Relaxed crystal structures

La2Rh2I (P63/mmc), relaxed in r2SCAN+rVV10:
{"group": "P6_3/mmc", "cell": {"a": 4.303, "c": 17.511}, "sites": [["La", "4e", 0, 0, 0.1065], ["Rh", "4f", "1/3", "2/3", 0.5007], ["I", "2c", "1/3", "2/3", 0.25]]}

La2Ge2I (P63/mmc), relaxed in r2SCAN+rVV10:
{"group": "P6_3/mmc", "cell": {"a": 4.411, "c": 17.01}, "sites": [["La", "4e", 0, 0, 0.1121], ["Ge", "4f", "1/3", "2/3", 0.5017], ["I", "2c", "1/3", "2/3", 0.25]]}

Sr2Pt2I (P63/mmc), relaxed in r2SCAN+rVV10:
{"group": "P6_3/mmc", "cell": {"a": 4.447, "c": 17.588}, "sites": [["Sr", "4e", 0, 0, 0.1095], ["Pt", "4f", "1/3", "2/3", 0.5017], ["I", "2c", "1/3", "2/3", 0.25]]}

Ba2Pt2I (P63/mmc), relaxed in r2SCAN+rVV10:
{"group": "P6_3/mmc", "cell": {"a": 4.551, "c": 18.469}, "sites": [["Ba", "4e", 0, 0, 0.1098], ["Pt", "4f", "1/3", "2/3", 0.5004], ["I", "2c", "1/3", "2/3", 0.25]]}

Ba2Pd2I (P63/mmc), relaxed in r2SCAN+rVV10:
{"group": "P6_3/mmc", "cell": {"a": 4.607, "c": 18.2}, "sites": [["Ba", "4e", 0, 0, 0.1086], ["Pd", "4f", "1/3", "2/3", 0.5008], ["I", "2c", "1/3", "2/3", 0.25]]}

Ra2Pt2I (P63/mmc), relaxed in r2SCAN+rVV10:
{"group": "P6_3/mmc", "cell": {"a": 4.596, "c": 19.176}, "sites": [["Ra", "4e", 0, 0, 0.1094], ["Pt", "4f", "1/3", "2/3", 0.5003], ["I", "2c", "1/3", "2/3", 0.25]]}

Rb2K2I (P4/nmm), relaxed in r2SCAN+rVV10:
{"group": "P4/nmm", "origin": 2, "cell": {"a": 5.193, "c": 25.267}, "sites": [["I", "2c", 0.25, 0.25, 0.0698], ["Rb", "2c", 0.25, 0.25, 0.9255], ["Rb", "2c", 0.25, 0.25, 0.2166], ["K", "2c", 0.25, 0.25, 0.6631], ["K", "2c", 0.25, 0.25, 0.4463]]}

Rb2K2I (P4/mmm), relaxed in r2SCAN+rVV10:
{"group": "P4/mmm", "cell": {"a": 5.2, "c": 37.585}, "sites": [["Rb", "1a", 0, 0, 0], ["I", "1c", 0.5, 0.5, 0], ["I", "2g", 0, 0, 0.0965], ["Rb", "2h", 0.5, 0.5, 0.0978], ["Rb", "2g", 0, 0, 0.1954], ["K", "2h", 0.5, 0.5, 0.2754], ["K", "2g", 0, 0, 0.3485], ["K", "2h", 0.5, 0.5, 0.4204], ["Rb", "1b", 0, 0, 0.5]]}

Rb2K2I (P-3m1), relaxed in r2SCAN+rVV10:
{"group": "P-3m1", "cell": {"a": 4.957, "c": 32.485}, "sites": [["Rb", "1a", 0, 0, 0], ["I", "2d", "1/3", "2/3", 0.0685], ["Rb", "2d", "1/3", "2/3", 0.8614], ["K", "2d", "1/3", "2/3", 0.2626], ["K", "2d", "1/3", "2/3", 0.622], ["Rb", "1b", 0, 0, 0.5]]}
